Relaxed surfaces of PbO2 (Pbcn)

Miller indices refer to the conventional cell with roughly a = 5.0 Å, b = 6.0 Å, c = 5.5 Å. A slab's termination, or an adsorbate's site, needn't be the most stable one. Unless it was free, the lattice is the bulk crystal's, which may come from another functional.

A (110) slab (24 O and 12 Pb atoms), relaxed in r2SCAN:
36
Lattice="5.4783 0 0 0 7.8 0 0 0 24.6407" pbc="T T F"
O 2.428 0.166 7.217
O 0.311 4.066 7.217
O 5.103 1.089 7.878
O 3.115 4.989 7.878
Pb 4.19 3.031 7.973
Pb 4.028 6.931 7.973
O 2.371 2.598 8.925
O 0.368 6.498 8.925
Pb 1.393 0.682 9.059
Pb 1.347 4.582 9.059
O 5.114 3.493 9.866
O 3.104 7.393 9.866
O 0.423 0.868 10.994
O 2.316 4.768 10.994
Pb 4.102 3.743 11.718
Pb 4.116 7.643 11.718
O 3.148 1.84 11.77
O 5.07 5.74 11.77
Pb 1.363 1.431 12.923
O 0.408 3.334 12.871
Pb 1.377 5.332 12.923
O 2.331 7.234 12.871
O 5.055 0.406 13.647
O 3.162 4.306 13.647
O 2.374 1.682 14.775
O 0.365 5.582 14.775
Pb 4.086 0.592 15.582
Pb 4.132 4.492 15.582
O 5.11 2.576 15.716
O 3.107 6.476 15.716
Pb 1.45 2.143 16.667
Pb 1.289 6.043 16.667
O 0.376 0.185 16.763
O 2.364 4.085 16.763
O 3.05 1.108 17.424
O 5.167 5.008 17.424

A (111) slab (32 O and 16 Pb atoms), relaxed in r2SCAN:
48
Lattice="7.4473 0 0 3.4174 7.0116 0 0 0 26.3873" pbc="T T F"
O 5.92 1.121 7.243
O 2.87 0.83 7.448
O 4.025 5.605 7.587
O 8.135 5.208 8.103
Pb 5.991 5.94 8.247
Pb 4.355 2.128 8.261
O 5.939 3.687 8.422
Pb 9.876 6.563 8.545
Pb 8.001 3.14 8.786
O 2.739 3.299 9.103
O 7.961 1.116 9.37
O 4.937 0.75 9.798
O 5.906 6.125 10.382
O 2.929 5.901 10.609
O 8.04 3.735 10.856
O 4.823 3.312 11.34
Pb 2.727 3.912 11.334
Pb 0.984 0.392 11.384
O 2.614 1.742 11.768
Pb 4.713 1.13 11.853
Pb 6.398 4.662 11.891
O 6.823 1.347 12.402
O 7.943 6.134 12.546
O 4.903 5.931 12.922
O 2.545 4.164 13.466
O 6.951 3.961 13.841
O 4.654 1.737 13.985
Pb 6.764 1.953 14.535
Pb 8.497 5.432 14.496
O 1.415 1.341 14.619
Pb 3.046 2.691 15.003
O 10.072 6.783 15.048
Pb 4.72 6.182 15.054
O 6.854 6.36 15.531
O 4.518 4.194 15.778
O 8.988 3.97 16.006
O 6.54 2.333 16.589
O 3.516 1.968 17.017
O 4.708 6.796 17.285
Pb 6.894 6.955 17.601
Pb 5.018 3.532 17.842
O 8.956 6.408 17.965
Pb 7.122 0.955 18.126
Pb 8.904 4.155 18.14
O 6.76 4.887 18.284
O 3.422 4.49 18.801
O 1.16 2.253 18.939
O 5.557 1.962 19.144

A (111) slab (96 O and 48 Pb atoms), relaxed in r2SCAN:
144
Lattice="12.9307 0 0 -5.8414 12.1147 0 0 0 27.6417" pbc="T T F"
O 6.788 8.544 7.49
O 9.775 5.627 7.806
O 7.356 7.377 7.85
O 0.75 2.947 8.019
O 1.5 10.928 8.002
O 3.823 1.655 8.115
O 4.202 6.597 8.12
O -1.897 10.404 8.23
O 10.37 2.17 8.345
O 7.264 3.856 8.695
O 5.202 11.596 8.714
O -5 11.901 8.703
Pb -0.597 1.5 8.789
O 1.25 7.919 8.774
Pb 2.601 3.305 8.938
Pb 5.983 5.699 8.905
Pb -0.026 9.772 8.932
Pb -3.448 7.371 8.95
O -1.341 7.755 8.963
Pb 9.487 3.974 9.113
Pb 3.125 11.7 9.12
O 4.622 3.956 9.24
Pb 6.716 10.048 9.207
Pb -2.816 12.052 9.205
Pb 5.882 2.176 9.326
Pb -0.02 6.161 9.421
Pb 3.288 7.906 9.433
O 7.938 1.305 9.745
O 1.869 5.204 9.774
O -4.272 9.137 9.774
O -1.296 4.519 9.913
O 5.157 0.275 10.038
O 5.363 8.496 10.042
O 2.82 9.89 10.312
O 2.356 1.785 10.428
O 8.868 5.882 10.364
O -0.701 1.704 10.91
O 5.982 5.835 11.053
O -0.118 9.8 11.068
O 9.567 3.227 11.202
O 6.915 10.647 11.338
O -2.839 11.222 11.256
O 6.334 2.621 11.446
O 3.338 7.195 11.435
O 0.247 6.652 11.504
O 3.913 12.096 11.717
Pb 8.271 1.695 11.936
Pb -1.298 3.617 11.908
O -2.677 8.024 11.919
Pb -4.123 9.692 11.962
O 3.497 4.011 12.052
Pb 2.069 5.626 12.107
Pb 5.454 7.703 12.079
Pb -0.826 11.703 12.078
Pb 11.834 0.179 12.396
O 0.795 3.849 12.358
Pb 8.953 6.241 12.447
O 7.549 7.935 12.436
Pb 2.68 10.288 12.443
O 1.287 11.955 12.407
Pb 2.246 2.215 12.502
Pb 5.575 4.292 12.519
Pb -0.644 8.302 12.543
O -2.078 5.301 12.992
O 0.984 0.62 13.124
O 4.122 1.253 13.074
O 7.689 4.661 13.148
O 4.553 9.358 13.054
O 1.446 8.74 13.252
O 11.27 2.085 13.427
O 5.035 6.159 13.587
O -1.251 10.17 13.555
O 8.312 1.917 14.054
O -4.175 10.021 14.086
O 2.077 5.991 14.215
O 6.059 11.451 14.39
O 5.658 3.415 14.494
O -0.568 7.456 14.517
O 2.494 2.776 14.65
O 9.225 6.824 14.568
O 2.953 10.833 14.588
Pb 7.772 3.785 15.123
Pb -1.83 5.861 15.14
Pb -4.781 11.89 15.099
O 5.798 0.142 15.205
Pb 4.394 1.836 15.194
Pb 1.513 7.897 15.246
O 6.218 8.236 15.235
Pb 4.826 9.903 15.199
O -0.379 4.227 15.284
Pb 11.278 2.45 15.534
Pb 7.892 0.373 15.563
O 9.85 4.065 15.589
Pb 8.331 8.488 15.563
O 3.093 0.052 15.722
Pb 1.714 4.46 15.734
Pb 5.076 6.381 15.706
Pb -1.303 10.499 15.68
O 3.592 8.096 15.924
O 0.169 1.425 16.137
O 10.008 0.882 16.207
O 7.013 5.455 16.195
O 0.59 9.544 16.304
O 3.779 4.85 16.44
O -2.586 8.969 16.386
O 7.365 2.242 16.589
O 7.623 10.391 16.574
O 1.117 6.372 16.732
O -1.94 6.291 17.214
O 4.478 2.194 17.277
O 4.685 10.301 17.33
O 8.19 7.801 17.604
O 2.143 11.695 17.6
O 1.712 3.557 17.728
O 11.478 2.872 17.867
O 5.409 6.772 17.897
O -1.153 11.054 17.868
Pb 10.059 0.17 18.209
Pb 0.436 1.915 18.221
Pb 7.465 5.9 18.316
O 8.724 4.12 18.402
Pb -2.609 8.139 18.437
Pb 0.789 10.144 18.434
Pb 3.859 4.103 18.529
Pb 4.38 8.491 18.522
O 1.757 0.321 18.679
Pb 3.864 0.706 18.691
Pb 7.364 2.378 18.736
Pb -2.185 4.771 18.704
Pb 7.531 10.419 18.71
O 12.097 0.157 18.867
O 6.083 4.221 18.947
Pb 1.013 6.577 18.853
O -0.425 8.291 18.939
O 2.303 8.595 18.928
O 2.976 5.906 19.297
O -3.528 9.787 19.412
O 9.144 1.479 19.522
O 9.524 6.422 19.527
O -0.334 5.13 19.622
O 6.005 9.263 19.639
O 5.99 0.7 19.792
O 3.572 2.449 19.835
O 0.717 11.647 20.152
